Relaxed point defects in GeSi7 (P63mc)

Each is one defect in a periodic cell, named by the atoms that it adds and removes. Nearby atoms may have rearranged, and its site needn't be the most stable one. Unless it was free, the lattice is the bulk crystal's, which may come from another functional.

One interstitial Si atom (Ge6Si43, charge -1, atomic moments summing to 0.3 μB), loosely relaxed in r2SCAN:
49
Lattice="7.6997 0 -6.3687 -3.8499 6.6681 -6.3687 3.8499 6.6681 6.3687" pbc="T T T"
Si 3.867 8.873 -9.56
Si 1.934 5.579 -7.214
Si 5.74 5.604 -7.2
Si 3.843 8.867 -7.199
Si 3.827 4.433 -6.4
Ge 0.015 4.486 -6.39
Si -1.906 7.748 -6.369
Si 1.953 7.768 -6.393
Si 5.78 7.804 -6.391
Ge 6.551 3.612 -5.898
Si 7.838 5.881 -5.928
Si 5.835 1.087 -4.05
Si 0.041 4.437 -3.975
Si 3.875 4.444 -4.039
Si -1.93 7.745 -3.997
Si 5.795 7.735 -4.04
Si 1.988 7.755 -4.022
Si 3.874 11.105 -3.985
Si 7.732 11.12 -3.998
Si 7.708 4.486 -3.916
Ge 3.871 2.189 -3.209
Si -1.881 5.531 -3.199
Si 1.962 5.549 -3.219
Si 5.758 5.55 -3.161
Ge 0.031 8.863 -3.193
Si 3.9 8.88 -3.227
Ge 7.738 8.851 -3.217
Si 1.935 12.211 -3.207
Si 5.807 12.215 -3.211
Si 0.019 2.066 -0.878
Si 2.03 5.624 -0.864
Si 3.935 8.938 -0.865
Si 3.865 2.204 -0.784
Si 9.646 5.462 -0.823
Si 5.712 5.582 -0.809
Si 7.739 8.846 -0.8
Si 0.051 8.856 -0.773
Si 1.89 12.233 -0.835
Si 2.072 7.824 -0.057
Si 3.849 4.429 -0.003
Ge 7.659 4.427 -0.03
Si 9.65 7.645 -0.05
Si 5.79 7.785 -0.018
Si 0.014 11.087 -0.002
Si 1.985 7.729 2.316
Si 5.763 7.754 2.346
Si 3.873 4.446 2.358
Si 1.979 5.544 3.191
Si 3.866 8.872 3.152
